Relaxed crystal structures

BiSb2Te4 (R-3m), relaxed in vdW-DF3-opt2:
{"group": "R-3m", "cell": {"a": 4.534, "c": 38.618}, "sites": [["Bi", "3a", 0, 0, 0], ["Sb", "6c", 0, 0, 0.4296], ["Te", "6c", 0, 0, 0.1365], ["Te", "6c", 0, 0, 0.2867]]}

BiB4N4 (R-3m), relaxed in vdW-DF3-opt2:
{"group": "R-3m", "cell": {"a": 4.999, "c": 34.945}, "sites": [["Bi", "6c", 0, 0, 0.3535], ["N", "6c", 0, 0, 0.1198], ["N", "18h", 0.5, 0.5, 0.1202], ["B", "6c", 0, 0, 0.7868], ["B", "18h", 0.1667, 0.8333, 0.1201]]}

BiB4N4 (R-3m), relaxed in r2SCAN+rVV10:
{"group": "R-3m", "cell": {"a": 4.979, "c": 35.06}, "sites": [["Bi", "6c", 0, 0, 0.3531], ["N", "6c", 0, 0, 0.1196], ["N", "18h", 0.5, 0.5, 0.12], ["B", "6c", 0, 0, 0.7866], ["B", "18h", 0.1667, 0.8333, 0.1198]]}

Bi2HgB8N8 (R-3m), relaxed in vdW-DF3-opt2:
{"group": "R-3m", "cell": {"a": 5.023, "c": 35.738}, "sites": [["Hg", "3a", 0, 0, 0], ["Bi", "6c", 0, 0, 0.3571], ["N", "6c", 0, 0, 0.121], ["N", "18h", 0.5, 0.5, 0.1211], ["B", "6c", 0, 0, 0.7877], ["B", "18h", 0.1666, 0.8334, 0.121]]}

BiB4N4 (R-3m), relaxed in vdW-DF3-opt2:
{"group": "R-3m", "cell": {"a": 5.034, "c": 32.264}, "sites": [["Bi", "6c", 0, 0, 0.3334], ["B", "6c", 0, 0, 0.1161], ["B", "18h", 0.5, 0.5, 0.1162], ["N", "6c", 0, 0, 0.783], ["N", "18h", 0.1667, 0.8333, 0.1162]]}

Bi2PdB8N8 (R-3m), relaxed in vdW-DF3-opt2:
{"group": "R-3m", "cell": {"a": 4.989, "c": 34.967}, "sites": [["Pd", "3a", 0, 0, 0], ["Bi", "6c", 0, 0, 0.3568], ["B", "6c", 0, 0, 0.1201], ["B", "18h", 0.5001, 0.4999, 0.1201], ["N", "6c", 0, 0, 0.7867], ["N", "18h", 0.1666, 0.8334, 0.1202]]}

BiB4N4 (P21/c), relaxed in vdW-DF3-opt2:
{"group": "P2_1/c", "cell": {"a": 19.888, "b": 5.018, "c": 4.352, "beta": 91.06}, "sites": [["Bi", "4e", 0.075, 0.0349, 0.0071], ["N", "4e", 0.2556, 0.1251, 0.0641], ["N", "4e", 0.255, 0.625, 0.0639], ["B", "4e", 0.2554, 0.1249, 0.3973], ["B", "4e", 0.255, 0.6251, 0.3971], ["B", "4e", 0.4185, 0.125, 0.0765], ["B", "4e", 0.4185, 0.625, 0.0765], ["N", "4e", 0.4185, 0.125, 0.4097], ["N", "4e", 0.4185, 0.625, 0.4097]]}

BiB4N4 (P-3), relaxed in vdW-DF3-opt2:
{"group": "P-3", "cell": {"a": 4.348, "c": 40.116}, "sites": [["Bi", "2d", "1/3", "2/3", 0.0213], ["Bi", "2c", 0, 0, 0.0858], ["Bi", "2d", "1/3", "2/3", 0.8715], ["B", "6g", 0.3333, 0, 0.2167], ["N", "6g", 0.6666, -0.0001, 0.2168], ["N", "6g", 0.3333, 0, 0.2978], ["B", "6g", 0.6667, 0, 0.2978], ["B", "6g", 0.3333, 0, 0.3787], ["N", "6g", 0.6667, 0, 0.3787], ["N", "6g", 0.3333, 0, 0.4596], ["B", "6g", 0.6667, 0, 0.4596]]}
